Relaxed structures from a DFT study of Al on Si's site at the 30° Shockley partial in Si (Fd-3m)

They can include metastable forms and reference structures, such as a clean host or a free molecule. Learned potentials proposed many of the starting structures, and made any amorphous part.

The defect in the dipole's cell (AlSi575, charge -1), relaxed in r2SCAN:
576
Lattice="20.5541 -18.8822 0.9265 19.5229 18.8822 -0.7957 0 0 15.3992" pbc="T T T"
Si 11.992 9.03 -0.32
Si 27.567 9.825 -0.263
Si 16.501 5.887 -0.152
Si 25.385 6.669 -0.173
Si 25.363 9.019 -0.183
Si 14.233 9.812 -0.204
Si 14.254 12.179 -0.185
Si 16.552 3.531 -0.086
Si 23.23 3.529 -0.07
Si 23.174 5.882 -0.124
Si 18.726 6.668 -0.123
Si 18.706 9.025 -0.139
Si 20.93 9.807 -0.134
Si 20.937 12.164 -0.106
Si 23.157 12.949 -0.131
Si 16.495 12.96 -0.117
Si 23.192 15.306 -0.066
Si 21.021 2.74 -0.046
Si 16.549 15.322 -0.044
Si 18.794 16.11 -0.019
Si 12.38 -0.411 0.14
Si 18.915 -0.398 0.081
Si 14.552 0.389 0.067
Si 21.119 0.386 0.062
Si 12.422 -2.779 0.266
Si 25.762 -2.747 0.253
Si 28.076 -6.679 0.401
Si 10.288 -6.035 0.436
Si 10.284 -3.727 0.436
Si 30.316 -3.484 0.438
Si 30.302 -5.859 0.499
Si 8.047 -6.726 0.556
Si 5.876 -2.773 0.671
Si 32.571 -2.78 0.77
Si 5.952 -0.392 0.849
Si 3.788 0.408 0.941
Si 39.542 -0.403 1.068
Si 37.348 0.395 1.121
Al 32.801 -0.391 1.246
Si 4.063 2.763 1.163
Si 6.332 3.529 1.243
Si 6.376 5.893 1.319
Si 33.117 3.589 1.435
Si 33.132 5.93 1.48
Si 8.626 6.647 1.518
Si 28.703 6.717 1.613
Si 28.688 9.055 1.633
Si 10.875 9.842 1.578
Si 9.187 -0.624 1.717
Si 10.951 2.694 1.68
Si 30.899 2.864 1.676
Si 13.137 5.88 1.679
Si 26.508 5.894 1.74
Si 15.357 9.029 1.734
Si 13.175 3.516 1.761
Si 26.553 3.541 1.793
Si 19.844 5.881 1.81
Si 15.368 6.668 1.757
Si 22.061 6.664 1.801
Si 22.038 9.017 1.787
Si 17.588 9.812 1.782
Si 24.254 9.799 1.751
Si 24.253 12.148 1.775
Si 17.603 12.172 1.809
Si 19.834 12.955 1.827
Si 24.48 0.389 1.943
Si 17.682 2.743 1.862
Si 24.354 2.744 1.855
Si 19.899 3.526 1.868
Si 19.883 15.313 1.898
Si 22.11 16.107 1.883
Si 15.598 -0.4 2.041
Si 22.275 -0.4 1.977
Si 28.8 -0.367 1.972
Si 11.247 0.367 2.037
Si 17.803 0.39 2.003
Si 17.958 -16.116 2.096
Si 20.185 -15.321 2.079
Si 20.18 -3.536 2.112
Si 15.726 -2.754 2.127
Si 22.397 -2.753 2.117
Si 20.239 -12.963 2.151
Si 15.819 -12.161 2.205
Si 22.468 -12.18 2.167
Si 15.821 -9.812 2.23
Si 22.486 -9.82 2.197
Si 18.037 -9.027 2.192
Si 24.717 -9.041 2.244
Si 18.016 -6.674 2.179
Si 24.708 -6.679 2.222
Si 13.57 -5.906 2.242
Si 20.233 -5.89 2.169
Si 13.527 -3.553 2.192
Si 26.907 -3.526 2.219
Si 11.388 -9.065 2.349
Si 26.938 -5.891 2.299
Si 9.169 -2.884 2.328
Si 29.128 -2.698 2.29
Si 30.848 0.614 2.312
Si 29.2 -9.853 2.401
Si 11.375 -6.727 2.371
Si 31.449 -6.658 2.459
Si 6.942 -5.956 2.5
Si 6.96 -3.618 2.546
Si 33.701 -5.9 2.662
Si 33.723 -3.536 2.701
Si 7.258 0.365 2.697
Si 35.993 -2.758 2.809
Si 2.717 -0.406 2.858
Si 0.526 0.398 2.911
Si 36.283 -0.402 3.056
Si 34.13 0.419 3.149
Si 7.478 2.706 3.151
Si 34.208 2.779 3.327
Si 32.028 6.715 3.424
Si 9.748 3.433 3.536
Si 9.754 5.824 3.477
Si 11.993 9.029 3.53
Si 29.794 3.729 3.554
Si 29.785 6.034 3.555
Si 11.989 6.649 3.577
Si 14.233 9.811 3.65
Si 27.582 9.81 3.586
Si 14.319 2.736 3.728
Si 27.658 2.767 3.721
Si 16.496 5.883 3.699
Si 23.184 5.881 3.724
Si 18.722 6.666 3.727
Si 25.395 6.673 3.673
Si 18.706 9.024 3.709
Si 25.369 9.023 3.665
Si 20.93 9.808 3.715
Si 14.252 12.178 3.669
Si 20.943 12.165 3.741
Si 16.492 12.959 3.737
Si 23.167 12.951 3.716
Si 21.029 2.741 3.802
Si 16.545 3.525 3.766
Si 23.237 3.527 3.777
Si 16.537 15.322 3.804
Si 23.214 15.309 3.778
Si 18.782 16.107 3.836
Si 18.957 -0.397 3.919
Si 25.505 -0.399 3.928
Si 14.44 0.386 3.948
Si 21.161 0.388 3.9
Si 27.67 0.397 3.86
Si 21.274 -16.116 3.996
Si 16.886 -15.304 4.049
Si 23.516 -15.322 4.021
Si 19.057 -2.75 4.026
Si 12.227 -0.429 4.046
Si 16.922 -12.952 4.113
Si 23.575 -12.963 4.095
Si 19.139 -12.168 4.085
Si 19.147 -9.813 4.114
Si 21.369 -9.032 4.118
Si 21.35 -6.676 4.103
Si 16.903 -5.892 4.105
Si 23.575 -5.898 4.131
Si 16.849 -3.539 4.052
Si 23.525 -3.542 4.066
Si 12.416 -2.775 4.122
Si 25.744 -2.747 4.105
Si 25.818 -12.187 4.161
Si 12.509 -9.836 4.244
Si 25.844 -9.82 4.182
Si 14.713 -9.029 4.164
Si 14.693 -6.68 4.155
Si 28.094 -6.658 4.249
Si 28.084 -9.038 4.298
Si 10.245 -5.915 4.293
Si 30.332 -5.832 4.344
Si 10.225 -3.554 4.299
Si 30.345 -3.441 4.279
Si 8.045 -6.726 4.407
Si 5.917 -2.792 4.513
Si 32.63 -2.713 4.634
Si 6.134 -0.43 4.636
Si 3.927 0.391 4.743
Si 30.917 0.626 4.738
Si 32.984 -0.38 5.024
Si 39.506 -0.408 4.963
Si 37.318 0.392 5.022
Si 4.084 2.756 5.002
Si 6.346 3.52 5.076
Si 6.386 5.888 5.159
Si 33.133 3.627 5.262
Si 33.137 5.959 5.331
Si 30.931 2.877 5.388
Si 8.632 6.647 5.362
Si 10.876 9.845 5.427
Si 10.923 2.679 5.545
Si 13.128 5.868 5.532
Si 28.694 6.729 5.516
Si 28.686 9.063 5.51
Si 13.16 3.501 5.615
Si 26.544 3.546 5.642
Si 26.5 5.899 5.598
Si 15.363 6.658 5.608
Si 22.063 6.663 5.647
Si 15.357 9.021 5.583
Si 22.037 9.016 5.635
Si 17.589 9.806 5.63
Si 24.253 9.796 5.6
Si 24.249 12.145 5.629
Si 28.977 -0.352 5.707
Si 17.687 2.743 5.708
Si 24.346 2.745 5.714
Si 19.902 3.527 5.715
Si 19.846 5.881 5.657
Si 17.609 12.167 5.654
Si 19.84 12.952 5.674
Si 19.892 15.31 5.739
Si 22.122 16.107 5.723
Si 15.633 -0.401 5.846
Si 17.829 0.391 5.824
Si 24.431 0.391 5.845
Si 20.183 -15.319 5.937
Si 22.239 -0.402 5.862
Si 17.956 -16.118 5.955
Si 20.236 -12.961 6.004
Si 22.466 -12.174 6.021
Si 22.487 -9.814 6.047
Si 18.038 -9.024 6.044
Si 18.014 -6.672 6.034
Si 20.23 -5.891 6.022
Si 13.534 -3.556 6.04
Si 20.175 -3.537 5.966
Si 15.731 -2.755 5.969
Si 22.391 -2.754 5.972
Si 11.091 0.348 5.987
Si 15.826 -12.152 6.051
Si 15.823 -9.805 6.081
Si 24.721 -9.034 6.095
Si 24.716 -6.67 6.071
Si 13.576 -5.908 6.085
Si 26.95 -5.878 6.145
Si 26.919 -3.51 6.063
Si 29.154 -2.687 6.131
Si 29.203 -9.852 6.249
Si 11.388 -9.067 6.174
Si 11.379 -6.731 6.172
Si 31.446 -6.653 6.311
Si 9.143 -2.874 6.305
Si 6.936 -5.959 6.355
Si 6.943 -3.622 6.425
Si 33.692 -5.892 6.51
Si 33.726 -3.521 6.58
Si 7.094 0.394 6.65
Si 35.991 -2.76 6.669
Si 2.788 -0.406 6.658
Si 0.598 0.396 6.723
Si 36.15 -0.395 6.926
Si 9.144 -0.621 6.961
Si 33.935 0.42 7.035
Si 7.449 2.724 7.021
Si 34.157 2.783 7.167
Si 9.747 5.83 7.33
Si 32.028 6.723 7.276
Si 9.733 3.442 7.392
Si 29.852 3.553 7.389
Si 29.828 5.912 7.395
Si 11.985 6.65 7.427
Si 11.993 9.03 7.378
Si 27.566 9.828 7.439
Si 16.502 5.884 7.546
Si 25.383 6.67 7.527
Si 25.362 9.02 7.517
Si 14.234 9.811 7.492
Si 14.257 12.18 7.51
Si 27.844 0.419 7.644
Si 14.332 2.735 7.574
Si 27.662 2.767 7.562
Si 16.553 3.529 7.614
Si 23.228 3.53 7.631
Si 23.173 5.883 7.577
Si 18.727 6.667 7.576
Si 18.707 9.024 7.559
Si 20.931 9.806 7.565
Si 20.939 12.162 7.593
Si 23.159 12.948 7.568
Si 16.5 12.955 7.58
Si 23.193 15.304 7.633
Si 25.632 -0.394 7.738
Si 21.02 2.74 7.655
Si 16.556 15.315 7.65
Si 18.8 16.106 7.679
Si 21.292 -16.116 7.839
Si 12.381 -0.412 7.839
Si 18.912 -0.398 7.784
Si 14.553 0.388 7.767
Si 21.114 0.386 7.766
Si 16.861 -15.32 7.899
Si 23.531 -15.323 7.862
Si 23.582 -12.964 7.939
Si 19.13 -12.175 7.937
Si 16.84 -3.537 7.904
Si 23.533 -3.535 7.913
Si 19.048 -2.751 7.879
Si 16.908 -12.962 7.963
Si 25.825 -12.193 8.005
Si 19.145 -9.817 7.964
Si 25.847 -9.824 8.029
Si 14.707 -9.032 8.016
Si 21.369 -9.033 7.969
Si 14.682 -6.682 8.009
Si 21.355 -6.675 7.952
Si 16.893 -5.891 7.957
Si 23.582 -5.893 7.979
Si 12.422 -2.779 7.965
Si 25.759 -2.746 7.952
Si 12.491 -9.815 8.098
Si 28.085 -9.04 8.146
Si 28.09 -6.658 8.1
Si 10.287 -6.034 8.135
Si 10.284 -3.726 8.135
Si 30.329 -3.44 8.138
Si 30.325 -5.833 8.199
Si 8.047 -6.724 8.257
Si 5.878 -2.774 8.37
Si 32.602 -2.715 8.514
Si 5.959 -0.393 8.548
Si 3.798 0.409 8.639
Si 39.556 -0.408 8.762
Si 37.364 0.394 8.811
Si 4.066 2.764 8.862
Si 6.334 3.53 8.943
Si 32.821 -0.373 8.966
Si 6.378 5.895 9.018
Si 33.118 3.61 9.135
Si 33.132 5.948 9.181
Si 8.627 6.648 9.217
Si 28.7 6.72 9.316
Si 28.686 9.058 9.335
Si 10.877 9.841 9.276
Si 9.188 -0.625 9.417
Si 10.951 2.693 9.379
Si 30.908 2.876 9.358
Si 13.137 5.878 9.378
Si 26.505 5.896 9.441
Si 15.359 9.024 9.429
Si 13.174 3.515 9.46
Si 26.552 3.542 9.494
Si 19.843 5.881 9.511
Si 15.369 6.664 9.454
Si 22.06 6.664 9.502
Si 22.037 9.017 9.488
Si 17.59 9.809 9.481
Si 24.253 9.799 9.452
Si 24.253 12.148 9.476
Si 17.606 12.169 9.508
Si 19.836 12.952 9.526
Si 24.479 0.39 9.646
Si 17.681 2.743 9.563
Si 24.353 2.745 9.555
Si 19.898 3.526 9.568
Si 19.886 15.31 9.597
Si 22.112 16.106 9.581
Si 15.596 -0.4 9.742
Si 22.274 -0.4 9.68
Si 28.832 -0.376 9.651
Si 11.248 0.367 9.736
Si 17.8 0.39 9.705
Si 17.964 -16.118 9.795
Si 20.19 -15.321 9.777
Si 20.239 -12.964 9.85
Si 20.178 -3.536 9.812
Si 15.725 -2.754 9.828
Si 22.396 -2.754 9.817
Si 15.822 -12.158 9.905
Si 22.469 -12.179 9.867
Si 15.821 -9.809 9.929
Si 22.487 -9.819 9.896
Si 18.037 -9.026 9.892
Si 24.719 -9.04 9.943
Si 18.015 -6.673 9.879
Si 24.71 -6.678 9.921
Si 13.57 -5.905 9.943
Si 20.233 -5.89 9.869
Si 13.527 -3.552 9.892
Si 26.905 -3.525 9.918
Si 26.941 -5.889 9.998
Si 9.17 -2.884 10.027
Si 29.13 -2.704 9.999
Si 30.896 0.614 9.964
Si 29.202 -9.851 10.1
Si 11.386 -9.06 10.05
Si 11.374 -6.724 10.072
Si 31.451 -6.658 10.158
Si 6.941 -5.955 10.201
Si 6.96 -3.617 10.247
Si 33.702 -5.905 10.353
Si 33.743 -3.539 10.424
Si 7.26 0.364 10.399
Si 36.012 -2.772 10.51
Si 2.725 -0.407 10.554
Si 0.538 0.397 10.603
Si 36.296 -0.417 10.73
Si 34.128 0.381 10.798
Si 7.478 2.705 10.851
Si 34.199 2.762 11.008
Si 32.027 6.72 11.125
Si 9.748 3.432 11.235
Si 9.753 5.823 11.176
Si 29.789 6.023 11.25
Si 11.992 9.027 11.229
Si 29.799 3.713 11.255
Si 11.988 6.647 11.276
Si 14.234 9.802 11.34
Si 27.581 9.812 11.288
Si 14.318 2.736 11.428
Si 27.659 2.767 11.42
Si 16.495 5.883 11.399
Si 23.183 5.882 11.424
Si 18.721 6.666 11.427
Si 25.394 6.674 11.374
Si 18.705 9.024 11.41
Si 25.368 9.024 11.366
Si 20.93 9.808 11.415
Si 14.256 12.165 11.359
Si 20.943 12.166 11.442
Si 16.494 12.954 11.435
Si 23.166 12.951 11.416
Si 21.029 2.742 11.502
Si 16.544 3.526 11.466
Si 23.237 3.528 11.478
Si 16.542 15.314 11.515
Si 23.214 15.309 11.479
Si 18.785 16.105 11.535
Si 18.956 -0.396 11.62
Si 25.531 -0.398 11.619
Si 14.438 0.386 11.649
Si 21.16 0.388 11.601
Si 27.707 0.398 11.554
Si 21.277 -16.116 11.695
Si 16.884 -15.318 11.745
Si 23.518 -15.322 11.72
Si 19.057 -2.75 11.727
Si 12.226 -0.429 11.747
Si 16.916 -12.961 11.811
Si 23.576 -12.963 11.794
Si 19.136 -12.174 11.784
Si 19.145 -9.817 11.813
Si 21.368 -9.034 11.817
Si 21.35 -6.677 11.802
Si 16.903 -5.892 11.805
Si 23.575 -5.898 11.83
Si 16.849 -3.539 11.752
Si 23.526 -3.541 11.764
Si 12.415 -2.775 11.823
Si 25.746 -2.747 11.805
Si 25.818 -12.188 11.86
Si 12.507 -9.832 11.944
Si 25.844 -9.82 11.882
Si 14.713 -9.028 11.864
Si 14.693 -6.68 11.855
Si 28.094 -6.66 11.949
Si 28.084 -9.04 11.997
Si 10.244 -5.913 11.994
Si 30.333 -5.839 12.046
Si 10.224 -3.553 12
Si 30.351 -3.449 11.984
Si 8.045 -6.724 12.109
Si 5.917 -2.791 12.214
Si 32.639 -2.732 12.348
Si 6.132 -0.43 12.337
Si 3.924 0.39 12.444
Si 30.955 0.605 12.422
Si 39.509 -0.409 12.644
Si 33.021 -0.397 12.697
Si 37.324 0.391 12.71
Si 4.082 2.754 12.702
Si 6.345 3.518 12.776
Si 6.384 5.886 12.859
Si 33.139 3.617 12.957
Si 33.138 5.952 13.023
Si 30.941 2.858 13.085
Si 8.63 6.644 13.062
Si 10.873 9.839 13.126
Si 10.923 2.68 13.245
Si 13.127 5.869 13.233
Si 28.7 6.72 13.213
Si 28.688 9.057 13.208
Si 13.159 3.501 13.315
Si 26.546 3.545 13.344
Si 26.502 5.898 13.297
Si 15.362 6.66 13.308
Si 22.063 6.663 13.347
Si 15.355 9.023 13.282
Si 22.037 9.016 13.336
Si 17.588 9.807 13.331
Si 24.252 9.797 13.301
Si 24.248 12.146 13.33
Si 29.003 -0.362 13.406
Si 17.686 2.745 13.408
Si 24.348 2.744 13.412
Si 19.902 3.527 13.415
Si 19.846 5.882 13.357
Si 17.607 12.167 13.358
Si 19.838 12.954 13.375
Si 19.89 15.312 13.442
Si 22.12 16.107 13.423
Si 15.632 -0.401 13.546
Si 17.828 0.392 13.524
Si 24.445 0.39 13.538
Si 20.182 -15.32 13.634
Si 22.249 -0.402 13.556
Si 17.957 -16.119 13.655
Si 20.235 -12.962 13.703
Si 22.465 -12.175 13.719
Si 22.486 -9.815 13.746
Si 18.038 -9.025 13.743
Si 18.014 -6.673 13.732
Si 20.231 -5.891 13.721
Si 13.534 -3.556 13.74
Si 20.177 -3.537 13.664
Si 15.731 -2.755 13.669
Si 22.392 -2.755 13.671
Si 11.09 0.348 13.687
Si 15.826 -12.155 13.75
Si 15.823 -9.807 13.779
Si 24.719 -9.035 13.794
Si 24.714 -6.672 13.769
Si 13.576 -5.909 13.785
Si 26.948 -5.882 13.845
Si 26.919 -3.513 13.761
Si 29.156 -2.701 13.836
Si 29.2 -9.857 13.949
Si 11.388 -9.068 13.875
Si 11.379 -6.731 13.872
Si 31.444 -6.662 14.013
Si 9.143 -2.873 14.006
Si 6.935 -5.958 14.055
Si 6.942 -3.621 14.125
Si 33.698 -5.92 14.197
Si 33.728 -3.567 14.283
Si 35.983 -2.763 14.37
Si 2.776 -0.405 14.357
Si 0.583 0.396 14.421
Si 7.092 0.394 14.351
Si 36.17 -0.394 14.607
Si 9.142 -0.621 14.661
Si 33.987 0.43 14.684
Si 7.448 2.724 14.721
Si 34.173 2.781 14.854
Si 9.746 5.83 15.03
Si 32.032 6.714 14.976
Si 9.732 3.442 15.092
Si 29.859 3.539 15.096
Si 29.834 5.9 15.092
Si 11.984 6.65 15.128
Si 27.854 0.418 15.344
Si 14.332 2.736 15.274
Si 27.666 2.764 15.261
Si 25.641 -0.396 15.433
Si 21.286 -16.118 15.539
Si 16.865 -15.309 15.597
Si 23.526 -15.327 15.561
Si 23.578 -12.969 15.638
Si 19.133 -12.17 15.636
Si 16.841 -3.538 15.603
Si 23.536 -3.534 15.612
Si 19.049 -2.751 15.578
Si 16.913 -12.955 15.663
Si 25.819 -12.199 15.704
Si 19.148 -9.814 15.664
Si 25.838 -9.833 15.729
Si 14.707 -9.034 15.715
Si 21.371 -9.031 15.668
Si 14.682 -6.684 15.708
Si 21.357 -6.674 15.652
Si 16.893 -5.892 15.656
Si 23.583 -5.893 15.679
Si 12.493 -9.822 15.796
Si 28.074 -9.053 15.846
